Relaxed point defects in Hf2RhPdSnAs (R3m)

Each is one defect in a periodic cell, named by the atoms that it adds and removes. Nearby atoms may have rearranged, and its site needn't be the most stable one. Unless it was free, the lattice is the bulk crystal's, which may come from another functional.

One interstitial He atom (As8HeHf16Pd8Rh8Sn8), relaxed in r2SCAN with the lattice free:
49
Lattice="4.3787 7.5842 0 4.3787 -7.5842 0 0 20.2245 -14.3222" pbc="T T T"
Hf 4.385 12.679 -14.316
He 4.385 22.791 -13.404
As 4.385 17.735 -12.562
As 4.385 10.181 -12.549
As 2.221 13.928 -12.549
As 6.549 13.928 -12.549
Rh 4.385 12.679 -11.736
Rh 2.201 16.475 -11.736
Rh 6.568 16.475 -11.736
Rh 4.385 20.256 -11.736
Hf 4.385 15.21 -10.851
Hf 2.198 18.998 -10.851
Hf 6.571 18.998 -10.851
Hf 4.385 22.791 -10.832
Sn 4.385 12.679 -9.015
Sn 2.195 16.471 -9.015
Sn 6.574 16.471 -9.015
Sn 4.385 20.263 -9.015
Pd 4.385 7.623 -8.043
Pd 2.196 11.416 -8.047
Pd 6.573 11.416 -8.047
Pd 4.385 15.206 -8.047
Hf 4.385 2.567 -7.162
Hf 2.194 6.358 -7.154
Hf 6.575 6.358 -7.154
Hf 4.385 10.153 -7.154
As 2.196 3.831 -5.405
As 0.006 7.623 -5.405
As 4.385 7.623 -5.401
As 2.195 11.415 -5.405
Rh 4.385 2.567 -4.592
Rh 2.194 6.358 -4.581
Rh 6.575 6.358 -4.581
Rh 4.385 10.152 -4.581
Hf 4.385 5.095 -3.699
Hf 2.195 8.887 -3.699
Hf 6.574 8.887 -3.699
Hf 4.385 12.679 -3.698
Sn 4.385 2.567 -1.888
Sn 2.201 6.362 -1.86
Sn 6.568 6.362 -1.86
Sn 4.385 10.144 -1.86
Pd 4.385 -2.489 -0.897
Pd 2.199 1.305 -0.886
Pd 6.57 1.305 -0.886
Pd 4.385 5.091 -0.886
Hf 2.21 -3.745 -0.001
Hf 6.559 -3.745 -0.001
Hf 4.385 0.022 -0.001
